Relaxed structures from a DFT study of these cases:
- an O vacancy with added N near the interface of amorphous SiO2 on amorphous InGaZnO4 (model 2)
- an O vacancy near the interface of amorphous SiO2 on amorphous InGaZnO4 (model 2)

They can include metastable forms and reference structures, such as a clean host or a free molecule. Learned potentials proposed many of the starting structures, and made any amorphous part.

A periodic cell (Ga20In20NO149Si35Zn20, charge +3), relaxed in r2SCAN:
245
Lattice="11 0 0 0 11 0 0 0 26.7144" pbc="T T T"
Zn 9.137 1.274 0.114
In 8.351 5.814 0.098
O 3.425 9.04 0.109
In 10.968 9.047 0.074
O 7.095 1.423 0.154
O 7.405 3.905 0.504
Zn 10.779 3.644 0.737
O 6.666 6.905 0.748
Zn 5.924 0.194 0.93
O 6.802 9.487 0.884
O 9.787 10.661 0.968
Ga 2.564 10.521 1.112
Zn 2.603 7.556 1.211
O 9.719 7.903 1.348
O 3.937 6.296 1.709
O 4.266 0.026 1.767
O 9.626 2.419 1.766
Zn 2.428 2.551 1.779
O 1.416 9.2 1.795
O 1.099 4.077 2.102
O 9.097 5.365 2.103
O 1.673 0.861 2.201
In 8.438 9.284 2.279
Zn 10.666 6.631 2.41
Zn 10.581 0.751 2.468
In 7.951 3.436 2.577
In 5.71 6.675 2.608
O 1.476 6.872 2.916
O 3.623 3.372 2.957
In 2.834 5.268 3.187
O 6.655 2.025 3.387
O 7.469 7.656 3.458
Ga 4.603 10.269 3.45
O 8.997 10.861 3.539
O 6.765 5.074 3.634
Ga 1.633 8.613 3.639
O 3.534 8.788 3.714
O 6.418 10.2 3.742
Ga 8.482 5.994 3.846
In 0.101 3.62 3.87
Zn 4.86 2.411 4.025
O 0.161 1.619 4.241
Zn 1.948 0.85 4.329
O 9.161 4.046 4.398
O 4.441 6.258 4.424
O 10.062 6.734 4.447
O 3.907 0.631 4.495
Ga 7.36 0.69 4.468
O 0.901 10.029 4.627
O 1.577 4.675 5.079
Zn 6.917 8.668 5.13
Zn 10.09 0.025 5.174
Ga 5.749 5.149 5.321
Ga 3.725 7.723 5.453
O 1.795 7.793 5.534
O 4.604 3.633 5.627
O 8.682 1.308 5.693
O 5.064 9.011 5.947
Ga 2.791 3.643 6.125
O 6.657 6.738 6.121
O 8.38 9.563 6.069
O 6.227 0.966 6.214
O 2.325 1.833 6.205
In 0.238 6.354 6.154
In 9.035 3.269 6.424
O 7.061 4.23 6.393
In 4.365 0.036 6.51
Ga 1.113 9.47 6.475
O 0.006 10.983 6.917
O 3.972 6.687 7.03
O 9.551 5.316 7.119
Zn 6.128 2.715 7.235
O 2.717 9.9 7.248
Zn 7.888 0.399 7.336
Ga 7.743 5.805 7.323
Ga 0.893 1.515 7.387
O 10.879 3.035 7.416
O 10.883 8.327 7.449
Zn 5.571 7.738 7.498
Ga 9.057 8.835 7.595
O 2.804 4.112 7.891
O 7.978 2.288 8.135
O 1.064 6.089 8.189
Ga 2.963 5.971 8.365
O 8.204 7.4 8.363
O 4.436 0.644 8.572
Zn 0.029 4.49 8.722
Zn 3.376 2.511 8.848
O 8.367 10.129 8.775
O 1.704 1.468 9.044
O 5.365 3.086 8.971
O 5.42 8.78 9.023
O 7.172 5.242 9.054
Ga 0.658 7.823 9.245
In 3.53 9.719 9.177
O 2.565 7.757 9.537
Ga 8.573 2.685 9.833
O 4.146 5.757 9.81
Ga 8.696 6.157 9.83
Ga 5.642 4.668 9.924
O 0.476 9.582 10.032
O 9.969 1.508 10.078
Zn 9.791 10.572 10.064
O 9.466 4.369 10.152
O 10.315 7.063 10.237
In 6.988 8.917 10.343
In 5.266 1.314 10.46
Ga 0.693 1.989 10.48
O 3.701 2.667 10.81
O 1.036 3.818 10.771
O 7.315 2.119 11.093
Ga 3.694 7.078 11.141
O 3.48 10.609 11.051
O 7.867 7.104 11.187
O 6.061 10.597 11.334
O 8.69 9.735 11.531
Ga 2.721 3.937 11.635
O 5.889 4.732 11.742
In 1.552 10.113 11.736
Zn 10.548 4.618 11.911
O 5.303 7.866 11.854
O 0.897 1.103 12.056
O 2.968 5.689 12.241
In 9.631 7.96 12.263
O 2.704 8.274 12.263
In 7.548 0.359 12.528
Zn 6.903 3.376 12.674
O 10.811 6.301 12.746
In 6.681 6.391 12.792
In 4.375 9.64 12.784
Zn 1.471 7.059 13.195
O 0.31 9.026 13.299
O 2.606 3.385 13.387
O 6.106 1.857 13.488
O 8.098 4.721 13.464
O 10.353 3.463 13.578
O 9.002 0.757 13.811
O 8.175 7.551 13.832
O 2.425 10.495 13.776
In 0.951 2.075 13.868
O 5.617 10.497 14.18
In 3.452 5.048 14.277
O 5.274 6.184 14.416
Si 9.171 4.092 14.541
Si 1.132 9.847 14.483
Si 5.578 1.01 14.786
O 0.16 0.068 14.967
Si 9.514 0.005 15.12
O 2.156 6.507 15.053
O 4.123 1.512 15.31
O 8.919 9.527 15.272
O 8.291 3.031 15.389
Si 8.17 8.112 15.357
O 4.027 8.223 15.581
O 1.614 2.495 15.704
O 9.838 5.043 15.687
Si 5.292 7.21 15.714
O 6.606 8.107 15.798
O 1.444 8.919 15.755
O 6.6 1.167 16.041
Si 2.524 7.761 16.047
Si 3.12 2.424 16.178
O 3.834 3.992 16.174
O 9.192 0.806 16.472
Si 7.988 1.878 16.48
O 8.93 7.284 16.495
Si 9.398 5.843 17.036
O 5.045 6.219 16.97
Si 4.616 4.74 17.456
O 2.561 7.49 17.621
O 3.067 2.041 17.73
O 5.896 3.882 17.837
O 8.194 5.105 17.826
O 7.992 2.461 17.981
O 10.575 6.091 18.115
O 0.707 0.791 18.42
Si 7.388 3.866 18.475
O 3.623 4.797 18.706
Si 1.958 1.775 18.865
Si 2.548 7.898 19.191
O 9.803 9.772 19.211
Si 10.819 0.019 19.548
O 1.294 3.112 19.485
O 2.986 9.428 19.46
Si 10.82 6.547 19.657
O 1.066 7.566 19.722
O 2.863 1.05 19.995
O 3.578 7.011 20.047
O 7.362 3.92 20.082
Si 3.771 5.428 20.204
O 9.59 7.38 20.316
O 9.91 1.088 20.395
O 0.096 5.211 20.539
Si 9.206 8.933 20.516
Si 2.529 10.564 20.526
O 0.926 10.461 20.61
Si 1.192 4.056 20.786
O 5.229 5.236 20.806
O 7.619 9.003 20.913
O 2.633 4.721 21.11
Si 6.508 4.441 21.353
Si 9.367 0.443 21.782
O 9.775 9.842 21.788
O 7.754 0.459 21.919
O 3.138 10.47 21.997
O 0.785 3.157 22.1
O 5.947 3.2 22.229
O 7.407 5.431 22.238
Si 7.186 9.935 22.197
O 5.596 9.845 22.32
O 10.092 1.229 22.997
Si 4.363 10.608 23.014
Si 0.37 2.14 23.233
O 4.855 1.101 23.394
O 9.677 4.902 23.446
O 8.917 7.316 23.407
Si 8.299 5.813 23.516
Si 5.387 2.605 23.598
O 7.792 9.604 23.679
O 1.569 1.366 23.999
O 4.095 3.42 24.22
O 1.093 5.57 24.345
Si 8.86 8.609 24.378
O 3.842 9.92 24.379
O 10.893 3.081 24.617
Si 10.709 4.809 24.644
O 6.567 2.744 24.726
O 3.183 7.318 24.772
O 7.579 5.559 24.911
O 10.27 9.186 24.868
Si 3.952 8.643 25.345
Si 2.116 6.275 25.419
O 5.535 8.322 25.471
Si 1.425 1.37 25.624
Si 3.664 3.567 25.763
O 8.137 8.114 25.789
N 10.88 2.212 25.901
O 2.935 4.974 26.04
O 10.228 5.02 26.163
O 2.584 2.381 26.275
Si 6.513 2.879 26.342
O 1.495 10.945 26.323
O 1.274 7.083 26.542
Si 6.71 8.245 26.541
O 4.939 3.193 26.709

A periodic cell (Ga20In20NO149Si35Zn20, charge +1, net moment 2 μB), relaxed in r2SCAN:
245
Lattice="11 0 0 0 11 0 0 0 26.7144" pbc="T T T"
In 8.374 5.757 0.076
In 0.005 9.036 0.103
Zn 9.021 1.213 0.195
O 7 1.432 0.183
O 3.513 9.06 0.157
O 7.287 3.92 0.534
Zn 10.747 3.506 0.619
O 6.698 6.891 0.75
O 6.798 9.469 0.917
Zn 5.891 0.156 0.979
Ga 2.555 10.523 1.13
O 9.728 10.607 1.06
Zn 2.654 7.56 1.236
O 9.744 7.869 1.349
Zn 2.339 2.555 1.705
O 3.938 6.233 1.689
O 4.237 0.043 1.82
O 1.439 9.188 1.824
O 9.566 2.426 1.883
O 1.022 4.087 2.024
O 9.064 5.352 2.101
O 1.621 0.857 2.187
In 8.445 9.213 2.305
Zn 10.685 6.56 2.375
Zn 10.559 0.732 2.501
In 7.888 3.441 2.602
In 5.7 6.641 2.591
O 1.474 6.843 2.933
O 3.517 3.321 2.951
In 2.806 5.237 3.182
O 6.59 2.018 3.398
O 7.443 7.637 3.465
Ga 4.585 10.251 3.486
O 9.013 10.818 3.545
O 6.742 5.063 3.64
Ga 1.62 8.584 3.648
O 3.531 8.759 3.715
In 0.027 3.58 3.772
Ga 8.478 5.985 3.85
O 6.407 10.205 3.761
Zn 4.787 2.401 4.009
Zn 1.919 0.834 4.32
O 0.136 1.603 4.255
O 9.134 4.07 4.419
O 4.422 6.245 4.411
O 10.049 6.746 4.437
O 3.876 0.614 4.512
Ga 7.287 0.711 4.513
O 0.89 10.005 4.631
O 1.516 4.631 5.059
Zn 6.899 8.661 5.135
Zn 10.038 10.985 5.21
Ga 5.715 5.135 5.326
Ga 3.72 7.707 5.451
O 1.792 7.77 5.54
O 4.552 3.633 5.597
O 8.649 1.311 5.664
O 5.046 9.011 5.95
O 8.4 9.55 6.028
Ga 2.743 3.623 6.12
In 0.234 6.316 6.125
O 6.641 6.729 6.111
O 6.198 0.957 6.241
O 2.318 1.805 6.236
In 9.038 3.26 6.424
O 7.032 4.22 6.392
In 4.32 0.051 6.527
Ga 1.099 9.455 6.471
O 10.984 10.967 6.925
O 3.977 6.669 7.023
O 9.539 5.31 7.119
Zn 6.128 2.713 7.268
Ga 7.728 5.795 7.312
O 2.694 9.879 7.257
Zn 7.866 0.424 7.353
Ga 0.878 1.493 7.41
O 10.882 3.029 7.426
O 10.872 8.316 7.44
Zn 5.564 7.733 7.497
Ga 9.053 8.831 7.57
O 2.794 4.109 7.881
O 8.027 2.297 8.126
O 1.061 6.088 8.176
O 8.183 7.408 8.335
Ga 2.962 5.953 8.355
O 4.417 0.628 8.574
Zn 0.033 4.489 8.722
O 8.367 10.127 8.752
Zn 3.335 2.508 8.857
O 5.389 3.068 9.001
O 7.175 5.248 9.05
O 5.411 8.764 9.029
O 1.667 1.426 9.07
Ga 0.653 7.814 9.226
In 3.526 9.719 9.18
O 2.564 7.749 9.535
Ga 8.589 2.701 9.821
O 4.157 5.758 9.799
Ga 8.699 6.171 9.803
Ga 5.644 4.653 9.916
O 0.485 9.576 10.021
Zn 9.807 10.566 10.028
O 9.957 1.503 10.124
O 9.473 4.383 10.151
O 10.309 7.068 10.216
In 6.993 8.93 10.323
In 5.255 1.346 10.439
Ga 0.686 1.986 10.502
O 3.662 2.641 10.831
O 1.025 3.819 10.786
O 7.34 2.146 11.094
Ga 3.688 7.082 11.125
O 3.478 10.604 11.055
O 7.867 7.113 11.168
O 6.073 10.626 11.305
O 8.702 9.733 11.508
Ga 2.718 3.924 11.642
O 5.9 4.739 11.741
In 1.551 10.117 11.73
O 5.299 7.875 11.844
Zn 10.562 4.667 11.912
O 0.896 1.107 12.085
O 2.974 5.687 12.225
In 9.648 7.945 12.238
O 2.699 8.27 12.266
In 7.597 0.386 12.458
Zn 6.926 3.392 12.668
O 10.776 6.303 12.828
In 6.681 6.41 12.77
In 4.375 9.647 12.765
Zn 1.46 7.045 13.167
O 0.293 9.068 13.281
O 2.577 3.416 13.407
O 6.161 1.849 13.475
O 8.084 4.743 13.511
O 10.339 3.469 13.595
O 8.989 0.737 13.828
O 8.157 7.588 13.815
O 2.433 10.493 13.785
In 0.944 2.098 13.886
O 5.616 10.486 14.17
In 3.455 5.067 14.259
O 5.269 6.216 14.395
Si 1.127 9.856 14.471
Si 9.175 4.108 14.564
Si 5.606 1 14.754
O 0.164 0.075 14.983
O 2.163 6.501 15.065
Si 9.52 10.997 15.131
O 4.147 1.528 15.237
Si 8.161 8.117 15.345
O 8.953 9.511 15.315
O 8.294 3.041 15.415
O 4.019 8.24 15.585
O 1.636 2.477 15.727
O 9.855 5.029 15.734
Si 5.29 7.237 15.692
O 1.425 8.912 15.738
O 6.594 8.147 15.784
O 6.6 1.162 16.038
Si 2.516 7.768 16.037
Si 3.158 2.412 16.143
O 3.874 3.984 16.151
O 9.191 0.804 16.481
Si 7.986 1.874 16.485
O 8.871 7.25 16.489
O 5.078 6.227 16.941
Si 9.4 5.848 17.064
Si 4.648 4.749 17.423
O 2.553 7.519 17.617
O 3.162 1.962 17.681
O 5.921 3.9 17.847
O 8.235 5.084 17.887
O 7.98 2.438 17.996
O 10.56 6.177 18.144
O 0.749 0.789 18.418
Si 7.403 3.85 18.506
O 3.64 4.832 18.656
Si 2.02 1.776 18.803
Si 2.578 7.925 19.185
O 1.395 3.184 19.291
O 9.862 9.781 19.264
O 2.991 9.463 19.445
Si 10.857 0.053 19.57
Si 10.854 6.558 19.7
O 1.128 7.544 19.764
O 2.893 1.084 19.984
O 3.652 7.052 20
O 7.373 3.89 20.115
Si 3.803 5.462 20.15
O 9.93 1.133 20.372
O 9.681 7.424 20.427
O 0.124 5.165 20.501
Si 2.562 10.601 20.527
Si 9.287 8.986 20.605
O 0.964 10.507 20.636
Si 1.259 4.018 20.671
O 5.26 5.248 20.743
O 2.657 4.759 21.037
O 7.697 9.043 20.98
Si 6.511 4.464 21.364
Si 9.403 0.571 21.807
O 0.974 2.935 21.84
O 9.827 9.96 21.846
O 7.782 0.529 21.927
O 3.2 10.464 21.978
O 7.374 5.492 22.234
Si 7.246 10.002 22.241
O 5.913 3.256 22.257
O 5.656 9.872 22.345
O 10.064 1.478 22.964
Si 4.4 10.614 23.023
Si 0.465 2.255 23.195
O 4.865 1.118 23.374
O 9.628 4.958 23.421
O 8.87 7.387 23.407
Si 8.276 5.869 23.518
Si 5.337 2.635 23.609
O 7.843 9.705 23.732
O 1.45 1.223 24.001
O 4.001 3.398 24.191
O 0.401 3.403 24.334
O 0.966 5.943 24.29
Si 8.877 8.657 24.411
O 3.885 9.933 24.39
Si 10.769 4.874 24.535
O 6.49 2.782 24.758
O 3.211 7.357 24.816
O 7.541 5.617 24.907
O 10.295 9.204 24.899
Si 2.063 6.365 25.404
Si 3.994 8.67 25.38
O 5.576 8.33 25.468
Si 1.275 1.274 25.622
Si 3.512 3.54 25.722
O 8.163 8.152 25.814
O 2.777 4.961 25.941
O 10.231 4.945 26.084
N 10.744 1.859 26.193
O 2.449 2.349 26.241
O 1.531 10.833 26.299
Si 6.397 2.89 26.374
O 1.294 7.149 26.595
Si 6.734 8.237 26.557
O 4.803 3.194 26.682

A periodic cell (Ga20In20NO149Si35Zn20, charge -1), relaxed in r2SCAN:
245
Lattice="11 0 0 0 11 0 0 0 26.7144" pbc="T T T"
In 8.415 5.687 0.135
O 3.563 9.025 0.134
O 6.561 1.416 0.184
In 10.944 8.783 0.18
Zn 10.654 3.329 0.535
O 7.394 3.814 0.52
O 6.695 6.782 0.729
Zn 5.716 0.014 0.916
O 9.678 10.349 0.855
O 6.636 9.333 0.951
Ga 2.495 10.547 1.089
Zn 2.707 7.562 1.238
O 9.634 7.64 1.314
Zn 2.274 2.611 1.63
O 3.927 6.19 1.697
O 1.413 9.183 1.769
O 4.113 0.002 1.876
O 1.001 4.164 1.987
Zn 10.404 0.69 2.054
O 1.468 0.895 2.112
O 9.755 2.507 2.139
O 9.034 5.256 2.149
In 8.393 9.18 2.263
Zn 10.683 6.399 2.403
In 7.901 3.369 2.596
In 5.695 6.597 2.597
O 3.459 3.266 2.95
O 1.462 6.849 2.893
In 2.772 5.203 3.197
O 6.589 2.008 3.419
O 8.974 10.824 3.442
O 7.43 7.601 3.459
Ga 4.542 10.23 3.522
Ga 1.592 8.569 3.628
In 10.995 3.475 3.692
O 6.728 5.027 3.652
O 3.498 8.721 3.686
O 6.365 10.176 3.735
Ga 8.47 5.93 3.882
Zn 4.78 2.388 3.994
Zn 1.901 0.798 4.082
Ga 7.371 0.644 4.407
O 4.412 6.239 4.418
O 10.037 6.752 4.429
O 3.8 0.62 4.497
O 9.154 4.093 4.473
O 0.9 10.014 4.572
O 0.416 1.793 4.735
Zn 10.184 0.217 5.027
O 1.552 4.655 5.09
Zn 6.84 8.653 5.107
Ga 5.72 5.121 5.328
Ga 3.689 7.708 5.439
O 1.756 7.779 5.525
O 8.647 1.32 5.607
O 4.556 3.644 5.578
O 4.992 9.027 5.925
In 0.246 6.285 6.09
O 6.631 6.715 6.127
O 8.236 9.555 6.096
O 6.159 0.952 6.231
Ga 2.768 3.651 6.158
In 9.075 3.224 6.419
O 7.044 4.212 6.411
Ga 1.065 9.484 6.44
In 4.235 0.151 6.528
O 2.592 1.833 6.588
O 10.979 10.97 6.906
O 3.951 6.714 7.036
Zn 7.85 0.359 7.238
Zn 6.159 2.672 7.249
O 9.555 5.301 7.152
Ga 7.727 5.772 7.319
O 2.67 9.869 7.257
Ga 0.912 1.476 7.371
O 10.847 8.327 7.433
O 10.891 3 7.496
Zn 5.557 7.773 7.462
Ga 9.032 8.826 7.543
O 2.799 4.17 7.924
O 8.057 2.247 8.112
O 1.055 6.127 8.182
O 8.189 7.395 8.345
Ga 2.963 5.987 8.373
O 4.444 0.576 8.614
Zn 0.023 4.521 8.678
Zn 3.293 2.462 8.788
O 8.374 10.119 8.767
O 5.391 3.057 8.976
O 1.619 1.381 9.111
O 7.184 5.228 9.073
O 5.412 8.71 9.062
Ga 0.641 7.821 9.201
In 3.538 9.701 9.159
O 2.561 7.754 9.564
Ga 8.593 2.717 9.785
O 4.169 5.775 9.819
Ga 8.703 6.178 9.799
Ga 5.63 4.635 9.902
O 0.487 9.562 10.043
Zn 9.847 10.588 9.965
O 9.913 1.511 10.248
O 9.483 4.394 10.157
O 10.323 7.064 10.234
In 7.048 8.978 10.265
In 5.258 1.35 10.412
Ga 0.665 1.999 10.512
O 3.667 2.647 10.803
O 1.03 3.819 10.837
O 7.332 2.193 11.075
Ga 3.695 7.102 11.129
O 3.504 10.587 11.058
O 7.877 7.146 11.16
O 6.114 10.644 11.317
O 8.748 9.761 11.501
Ga 2.74 3.922 11.63
O 5.889 4.752 11.746
In 1.575 10.134 11.723
Zn 10.574 4.702 11.894
O 5.294 7.876 11.883
O 0.918 1.117 12.102
O 2.965 5.698 12.226
In 9.67 7.968 12.21
O 2.707 8.283 12.294
In 7.699 0.452 12.37
Zn 6.923 3.411 12.654
In 6.691 6.434 12.743
In 4.418 9.669 12.752
O 10.772 6.32 12.856
Zn 1.463 7.058 13.153
O 0.298 9.092 13.291
O 2.634 3.421 13.414
O 6.227 1.84 13.477
O 8.096 4.758 13.509
O 10.367 3.491 13.611
O 9.002 0.786 13.84
O 8.171 7.611 13.809
O 2.445 10.523 13.798
In 0.983 2.123 13.88
In 3.483 5.098 14.235
O 5.596 10.485 14.222
O 5.3 6.227 14.406
Si 1.14 9.879 14.469
Si 9.195 4.136 14.557
Si 5.646 1.008 14.748
O 0.177 0.092 15.004
Si 9.534 0.036 15.131
O 2.186 6.509 15.085
O 4.194 1.577 15.217
Si 8.175 8.153 15.328
O 8.943 9.559 15.317
O 8.316 3.089 15.439
O 4.04 8.256 15.59
O 1.672 2.497 15.732
O 9.877 5.07 15.724
Si 5.314 7.258 15.689
O 1.442 8.929 15.738
O 6.616 8.168 15.793
Si 2.536 7.788 16.034
O 6.623 1.193 16.053
Si 3.201 2.442 16.126
O 3.908 4.018 16.153
O 9.212 0.843 16.49
Si 8.005 1.912 16.494
O 8.905 7.303 16.478
Si 9.424 5.895 17.044
O 5.114 6.261 16.953
Si 4.674 4.783 17.421
O 2.579 7.566 17.624
O 3.224 1.968 17.662
O 5.943 3.94 17.878
O 8.255 5.134 17.866
O 8.002 2.486 18.009
O 10.58 6.224 18.133
O 0.798 0.817 18.397
Si 7.436 3.906 18.512
O 3.658 4.875 18.647
Si 2.071 1.806 18.775
O 1.451 3.232 19.216
Si 2.602 7.965 19.19
O 9.908 9.82 19.247
Si 10.902 0.092 19.549
O 3.028 9.497 19.472
Si 10.878 6.593 19.689
O 1.148 7.584 19.763
O 2.924 1.118 19.976
O 3.666 7.084 20.01
O 7.437 3.999 20.122
Si 3.823 5.493 20.144
O 9.983 1.172 20.355
O 9.707 7.466 20.422
O 0.154 5.187 20.466
Si 2.59 10.643 20.545
Si 1.288 4.029 20.62
Si 9.327 9.034 20.589
O 0.992 10.537 20.623
O 5.283 5.289 20.727
O 7.73 9.129 20.919
O 2.675 4.78 21.019
Si 6.554 4.554 21.372
O 0.999 2.884 21.713
Si 9.487 0.623 21.806
O 9.861 9.995 21.843
O 7.864 0.613 21.905
O 3.179 10.515 22.017
O 7.358 5.631 22.248
O 5.654 10.044 22.159
Si 7.246 10.109 22.151
O 5.995 3.33 22.251
O 10.184 1.49 22.972
Si 4.441 10.717 22.992
Si 0.583 2.326 23.169
O 4.877 1.228 23.308
O 9.583 4.994 23.407
Si 8.276 5.949 23.549
O 8.917 7.468 23.451
Si 5.374 2.729 23.606
O 7.737 9.755 23.666
O 1.63 1.365 23.95
O 4.036 3.517 24.129
O 0.574 3.611 24.125
O 0.823 6.152 24.244
Si 8.759 8.752 24.415
O 4.1 9.999 24.383
Si 10.763 4.935 24.493
O 3.08 7.551 24.644
O 6.502 2.849 24.758
O 7.561 5.722 24.943
O 10.109 9.5 24.948
Si 2.012 6.508 25.277
Si 4.007 8.702 25.337
O 5.529 8.145 25.427
Si 1.43 1.39 25.6
Si 3.552 3.741 25.66
O 2.774 5.148 25.765
O 8.09 8.258 25.81
Zn 9.859 0.291 25.851
O 10.256 4.915 26.047
N 10.899 1.805 26.113
O 1.885 10.932 26.126
O 2.532 2.545 26.223
Si 6.337 2.905 26.392
O 4.839 3.572 26.628
O 1.31 7.206 26.559
Si 6.659 8.135 26.557

A periodic cell (Ga20In20NO149Si35Zn20, charge -1), relaxed in r2SCAN:
245
Lattice="11 0 0 0 11 0 0 0 26.7144" pbc="T T T"
O 7.032 1.376 0.134
In 8.38 5.799 0.125
In 0.014 8.956 0.056
O 3.534 9.012 0.168
O 7.314 3.883 0.539
Zn 10.711 3.51 0.613
O 6.691 6.936 0.752
O 9.634 10.447 0.865
O 6.807 9.52 0.981
Ga 2.605 10.502 1.077
Zn 2.664 7.546 1.274
O 9.749 7.746 1.291
Zn 6.102 0.304 1.454
Zn 10.714 0.856 1.688
Zn 2.383 2.616 1.671
O 3.944 6.21 1.709
O 4.234 0.048 1.825
O 1.429 9.207 1.793
O 1.052 4.136 2.026
O 1.628 0.896 2.132
O 9.034 5.323 2.122
O 9.747 2.523 2.195
In 8.538 9.191 2.285
Zn 10.7 6.474 2.368
In 7.91 3.415 2.63
In 5.705 6.639 2.602
O 3.58 3.336 2.919
O 1.47 6.845 2.929
O 6.562 1.88 3.197
In 2.801 5.225 3.219
O 7.445 7.622 3.474
Ga 4.474 10.246 3.503
O 6.729 5.034 3.646
Ga 1.56 8.587 3.627
O 8.867 10.768 3.57
In 0 3.494 3.729
O 3.465 8.738 3.699
O 6.283 10.2 3.713
Ga 8.483 5.978 3.878
Zn 4.803 2.379 4.009
Zn 1.875 0.784 4.118
Ga 7.346 0.627 4.423
O 4.421 6.274 4.429
O 10.047 6.796 4.43
O 3.778 0.647 4.492
O 9.149 4.145 4.471
O 0.875 10.031 4.578
O 0.433 1.823 4.779
Zn 10.16 0.272 4.97
O 1.561 4.662 5.089
Zn 6.818 8.687 5.083
Ga 5.717 5.149 5.329
Ga 3.665 7.734 5.453
O 1.735 7.801 5.541
O 8.62 1.398 5.585
O 4.564 3.653 5.569
O 4.974 9.048 5.937
In 0.232 6.31 6.099
O 6.625 6.736 6.129
O 6.14 0.993 6.165
Ga 2.773 3.663 6.163
O 8.145 9.59 6.158
In 9.064 3.265 6.434
O 7.033 4.232 6.41
Ga 1.024 9.509 6.444
In 4.229 0.152 6.519
O 2.598 1.849 6.604
O 10.936 -0.001 6.885
O 3.94 6.73 7.038
Zn 7.859 0.392 7.227
Zn 6.146 2.69 7.241
O 9.535 5.328 7.158
Ga 0.891 1.493 7.347
Ga 7.71 5.796 7.327
O 2.638 9.892 7.252
O 10.81 8.345 7.438
O 10.882 3.026 7.5
Zn 5.552 7.791 7.46
Ga 8.995 8.848 7.567
O 2.795 4.188 7.924
O 8.035 2.253 8.113
O 1.034 6.135 8.179
Ga 2.947 6.007 8.374
O 8.159 7.411 8.372
O 4.454 0.561 8.598
Zn 0.03 4.522 8.711
Zn 3.276 2.461 8.774
O 8.348 10.139 8.794
O 5.373 3.054 8.97
O 1.601 1.381 9.09
O 7.166 5.227 9.072
O 5.384 8.694 9.077
In 3.517 9.698 9.147
Ga 0.613 7.823 9.202
O 2.538 7.752 9.559
Ga 8.568 2.707 9.794
O 4.154 5.776 9.817
Ga 8.684 6.169 9.81
Ga 5.612 4.631 9.899
O 0.462 9.561 10.043
Zn 9.819 10.582 9.994
O 9.894 1.508 10.246
O 9.456 4.384 10.167
O 10.304 7.054 10.239
In 7.03 8.962 10.267
In 5.239 1.34 10.406
Ga 0.65 1.985 10.497
O 3.644 2.637 10.79
O 1.004 3.812 10.819
O 3.476 10.581 11.047
O 7.306 2.171 11.081
Ga 3.68 7.091 11.129
O 7.856 7.127 11.176
O 6.082 10.627 11.318
O 8.719 9.74 11.519
Ga 2.715 3.911 11.62
O 5.868 4.735 11.744
In 1.553 10.117 11.723
Zn 10.544 4.675 11.904
O 5.276 7.858 11.893
O 0.895 1.103 12.088
O 2.945 5.683 12.22
In 9.642 7.946 12.228
O 2.686 8.27 12.286
In 7.655 0.427 12.386
Zn 6.888 3.389 12.661
In 4.396 9.656 12.737
In 6.666 6.412 12.755
O 10.75 6.296 12.859
Zn 1.442 7.039 13.144
O 0.28 9.066 13.291
O 2.601 3.402 13.4
O 6.184 1.821 13.484
O 8.06 4.727 13.527
O 10.332 3.464 13.612
O 8.151 7.57 13.83
O 2.418 10.507 13.793
O 8.967 0.732 13.851
In 0.951 2.098 13.868
In 3.455 5.073 14.23
O 5.559 10.462 14.219
O 5.273 6.197 14.418
Si 1.12 9.854 14.47
Si 9.16 4.097 14.569
Si 5.604 0.983 14.754
O 0.151 0.062 15.004
O 2.157 6.487 15.068
Si 9.51 10.986 15.14
O 4.154 1.552 15.233
O 8.942 9.5 15.337
O 8.286 3.034 15.436
Si 8.154 8.104 15.352
O 4.015 8.221 15.612
O 1.627 2.479 15.719
Si 5.288 7.222 15.706
O 1.426 8.907 15.74
O 9.835 5.018 15.75
O 6.59 8.134 15.806
Si 2.506 7.753 16.035
O 6.586 1.148 16.053
Si 3.151 2.423 16.128
O 3.859 3.996 16.153
O 9.178 0.789 16.497
Si 7.973 1.859 16.491
O 8.862 7.244 16.509
O 5.083 6.221 16.968
Si 9.382 5.837 17.076
Si 4.636 4.742 17.427
O 2.53 7.497 17.619
O 3.154 1.967 17.668
O 5.902 3.882 17.858
O 8.213 5.074 17.9
O 7.965 2.425 18.006
O 10.538 6.158 18.167
O 0.752 0.776 18.412
Si 7.385 3.835 18.515
O 3.627 4.815 18.662
Si 2.02 1.767 18.793
Si 2.57 7.901 19.184
O 1.391 3.167 19.296
O 9.87 9.772 19.27
O 2.987 9.439 19.441
Si 10.863 0.047 19.573
Si 10.846 6.537 19.721
O 1.127 7.515 19.777
O 2.906 1.066 19.958
O 3.647 7.031 20.001
O 7.357 3.875 20.125
Si 3.79 5.439 20.158
O 9.94 1.139 20.36
O 0.113 5.138 20.514
O 9.689 7.424 20.45
Si 2.573 10.59 20.519
Si 9.296 8.989 20.621
O 0.975 10.5 20.632
Si 1.246 3.984 20.69
O 5.244 5.221 20.754
O 2.642 4.74 21.044
O 7.708 9.047 20.992
Si 6.489 4.428 21.383
Si 9.393 0.596 21.798
O 0.971 2.881 21.836
O 9.834 9.988 21.841
O 7.769 0.541 21.876
O 3.228 10.461 21.958
O 5.885 3.206 22.245
Si 7.255 10.018 22.249
O 7.339 5.44 22.275
O 5.67 9.84 22.357
O 10.014 1.524 22.956
Si 4.408 10.58 23.036
Si 0.433 2.275 23.233
O 4.895 1.073 23.39
O 9.636 5.07 23.427
O 8.706 7.438 23.369
Si 8.233 5.889 23.548
Si 5.342 2.598 23.625
O 7.887 9.803 23.739
O 1.356 1.231 24.068
O 3.997 3.343 24.191
O 0.399 3.483 24.282
O 0.998 5.98 24.291
Si 8.855 8.673 24.41
O 3.855 9.885 24.369
Si 10.777 4.935 24.542
O 6.514 2.774 24.745
O 3.278 7.319 24.822
O 10.331 9.101 24.823
O 7.539 5.628 24.951
Si 2.112 6.348 25.408
Si 4.022 8.653 25.395
O 5.615 8.388 25.47
Si 1.171 1.266 25.711
Si 3.512 3.493 25.729
O 8.154 8.228 25.826
O 2.814 4.936 25.922
O 10.235 4.997 26.085
O 2.418 2.351 26.261
O 1.592 10.789 26.251
N 10.726 1.78 26.408
Si 6.428 2.848 26.376
Zn 8.961 0.983 26.515
O 1.344 7.128 26.595
Si 6.737 8.32 26.606
O 4.824 3.143 26.663
